Relaxed surfaces of ErOF (R-3m)

Miller indices refer to the conventional cell with roughly a = 3.7 Å, c = 18.6 Å. A slab's termination, or an adsorbate's site, needn't be the most stable one. Unless it was free, the lattice is the bulk crystal's, which may come from another functional.

A (0001) slab (6 Er, 6 F and 6 O atoms), relaxed in r2SCAN:
18
Lattice="3.7447 0 0 -1.8724 3.243 0 0 0 32.5552" pbc="T T F"
F 0 0 7.635
Er 1.872 1.081 8.689
O 0 2.162 9.243
O 1.872 1.081 10.906
Er 0 2.162 11.46
F 0 0 12.496
F 0 2.162 13.849
Er 0 0 14.883
O 1.872 1.081 15.431
O 0 0 17.125
Er 1.872 1.081 17.672
F 0 2.162 18.707
F 1.872 1.081 20.06
Er 0 2.162 21.095
O 0 0 21.649
O 0 2.162 23.312
Er 0 0 23.866
F 1.872 1.081 24.92
